Relaxed crystal structures

Gd7Pt2Te2 (Imm2), relaxed in r2SCAN:
{"group": "Imm2", "cell": {"a": 3.969, "b": 16.207, "c": 9.691}, "sites": [["Gd", "2a", 0, 0, 0], ["Gd", "4d", 0, 0.1285, 0.4135], ["Gd", "4d", 0, 0.3177, 0.614], ["Gd", "4d", 0, 0.3548, 0.2598], ["Pt", "4d", 0, 0.2403, 0.9148], ["Te", "2a", 0, 0, 0.6672], ["Te", "2b", 0, 0.5, 0.7599]]}

NaGd4S5 (Immm), relaxed in r2SCAN:
{"group": "Immm", "cell": {"a": 3.966, "b": 5.59, "c": 19.875}, "sites": [["Na", "2a", 0, 0, 0], ["Gd", "4i", 0, 0, 0.2033], ["Gd", "4i", 0, 0, 0.4003], ["S", "2d", 0.5, 0, 0.5], ["S", "4j", 0.5, 0, 0.1031], ["S", "4j", 0.5, 0, 0.3017]]}

NaGd4S5 (R-3m), relaxed in r2SCAN:
{"group": "R-3m", "cell": {"a": 3.968, "c": 49.07}, "sites": [["Na", "3a", 0, 0, 0], ["Gd", "6c", 0, 0, 0.1995], ["Gd", "6c", 0, 0, 0.401], ["S", "6c", 0, 0, 0.1009], ["S", "6c", 0, 0, 0.2969], ["S", "3b", 0, 0, 0.5]]}

Cu4MnSe4 (I-42m), relaxed in r2SCAN:
{"group": "I-42m", "cell": {"a": 5.568, "c": 11.256}, "sites": [["Cu", "4c", 0, 0.5, 0], ["Cu", "4e", 0, 0, 0.2423], ["Mn", "2a", 0, 0, 0], ["Se", "8i", 0.244, 0.244, 0.3739]]}

Cu4MnSe4 (P-43m), relaxed in r2SCAN:
{"group": "P-43m", "cell": {"a": 5.589}, "sites": [["Mn", "1a", 0, 0, 0], ["Cu", "3d", 0.5, 0, 0], ["Cu", "1b", 0.5, 0.5, 0.5], ["Se", "4e", 0.2534, 0.2534, 0.2534]]}

Cu4TiSe4 (P-43m), relaxed in r2SCAN:
{"group": "P-43m", "cell": {"a": 5.614}, "sites": [["Ti", "1a", 0, 0, 0], ["Cu", "3d", 0.5, 0, 0], ["Cu", "1b", 0.5, 0.5, 0.5], ["Se", "4e", 0.2497, 0.2497, 0.2497]]}
